Relaxed surfaces of SSe8 (C2)

Miller indices refer to the conventional cell with roughly a = 7.4 Å, b = 13.1 Å, c = 5.0 Å, beta = 90.2°. A slab's termination, or an adsorbate's site, needn't be the most stable one. Unless it was free, the lattice is the bulk crystal's, which may come from another functional.

A (130) slab (3 S and 24 Se atoms), relaxed in r2SCAN+rVV10 with the first 9 atoms held:
27
Lattice="4.9638 0 0 -0.0969 12.8428 0 0 0 23.157" pbc="T T F"
Se 3.213 1.198 10.708
Se 3.228 5.492 10.712
Se 3.157 9.754 10.729
Se 1.557 2.662 11.576
Se 1.477 6.933 11.567
Se 1.484 11.208 11.592
S 4.835 5.533 12.285
Se 4.867 1.172 12.419
Se 4.802 9.716 12.449
Se 3.212 7.713 6.911
Se 3.243 11.989 6.95
Se 3.266 3.357 6.966
Se 1.57 0.54 7.759
Se 1.584 4.797 7.787
Se 1.533 9.123 7.765
S 4.821 12.004 8.524
Se 4.846 7.634 8.623
Se 4.896 3.324 8.684
Se 3.163 3.299 14.518
Se 3.14 7.569 14.511
Se 3.154 11.882 14.477
Se 1.506 0.48 15.346
Se 1.489 4.746 15.389
Se 1.485 9.039 15.378
S 4.747 11.958 16.049
Se 4.782 3.312 16.24
Se 4.767 7.62 16.225

A (100) slab (3 S and 24 Se atoms), relaxed in r2SCAN+rVV10:
27
Lattice="4.9638 0 0 0 13.108 0 0 0 22.9655" pbc="T T F"
Se 3.165 4.81 6.934
Se 3.228 9.169 6.936
Se 3.252 0.378 6.962
Se 4.851 3.367 7.728
Se 4.894 7.705 7.734
S 4.88 12.244 7.813
Se 1.529 0.494 8.633
Se 1.536 4.826 8.642
Se 1.58 9.178 8.624
Se 3.218 2.645 10.637
Se 3.257 7.023 10.642
Se 3.213 11.393 10.635
Se 4.867 1.149 11.483
S 4.867 5.697 11.483
Se 4.867 9.907 11.483
Se 1.552 2.645 12.329
Se 1.513 7.023 12.324
Se 1.557 11.393 12.33
Se 3.241 0.494 14.332
Se 3.234 4.826 14.323
Se 3.19 9.178 14.341
Se 4.883 3.367 15.238
Se 4.84 7.705 15.232
S 4.854 12.244 15.152
Se 1.518 0.378 16.004
Se 1.605 4.81 16.032
Se 1.542 9.169 16.03

A (130) slab (3 S and 24 Se atoms), relaxed in r2SCAN+rVV10 with the first 18 atoms held:
27
Lattice="4.9638 0 0 -0.0969 12.8428 0 0 0 26.7498" pbc="T T F"
Se 3.222 3.422 10.729
Se 3.18 7.709 10.708
Se 3.196 12.002 10.712
Se 1.542 0.601 11.567
Se 1.548 4.876 11.592
Se 1.525 9.173 11.576
S 4.802 12.044 12.285
Se 4.867 3.384 12.449
Se 4.835 7.683 12.419
Se 3.213 1.198 14.465
Se 3.228 5.492 14.469
Se 3.157 9.754 14.487
Se 1.557 2.662 15.334
Se 1.477 6.933 15.325
Se 1.484 11.208 15.349
S 4.835 5.533 16.042
Se 4.867 1.172 16.176
Se 4.802 9.716 16.207
Se 3.263 1.41 6.953
Se 3.214 9.858 7.008
Se 1.585 2.797 7.801
Se 1.551 11.323 7.81
Se 4.908 1.315 8.662
Se 4.874 9.832 8.678
Se 3.145 11.833 18.202
Se 1.519 0.431 19.062
S 4.782 11.9 19.73

A (010) slab (2 S and 16 Se atoms), relaxed in r2SCAN+rVV10 with the first 7 atoms held:
18
Lattice="4.9638 0 0 -0.0646 7.3631 0 0 0 26.1522" pbc="T T F"
Se -0.032 3.682 10.655
Se 1.606 0.838 11.317
Se 3.293 6.525 11.317
S 0 0 12.648
Se 3.277 2.83 13.504
Se 1.622 4.533 13.504
Se -0.032 3.682 14.989
Se 1.643 0.814 6.963
Se 3.257 6.549 6.963
Se 0 0 8.474
Se 3.295 2.849 9.144
Se 1.604 4.514 9.144
Se 1.634 0.837 15.669
Se 3.266 6.526 15.669
Se 0 0 17.158
Se 3.316 2.841 17.812
Se 1.583 4.523 17.812
S -0.032 3.682 19.106

A (110) slab (2 S and 16 Se atoms), relaxed in r2SCAN+rVV10 with the first 6 atoms held:
18
Lattice="4.9638 0 0 -0.0323 7.5172 0 0 0 26.0551" pbc="T T F"
Se 3.228 7.207 11.224
S 4.835 6.457 12.607
Se 1.51 0.511 12.685
Se 3.19 3.373 13.37
Se 4.835 2.48 14.841
Se 1.516 4.201 14.844
Se 3.239 7.243 6.968
Se 1.607 0.579 8.401
Se 4.899 6.37 8.392
Se 3.198 3.518 9.091
Se 4.852 2.619 10.525
Se 1.551 4.331 10.576
Se 3.175 7.07 15.509
Se 1.565 0.387 16.999
Se 4.812 6.236 17.019
Se 3.201 3.313 17.593
S 4.81 2.54 18.968
Se 1.468 4.033 19.105
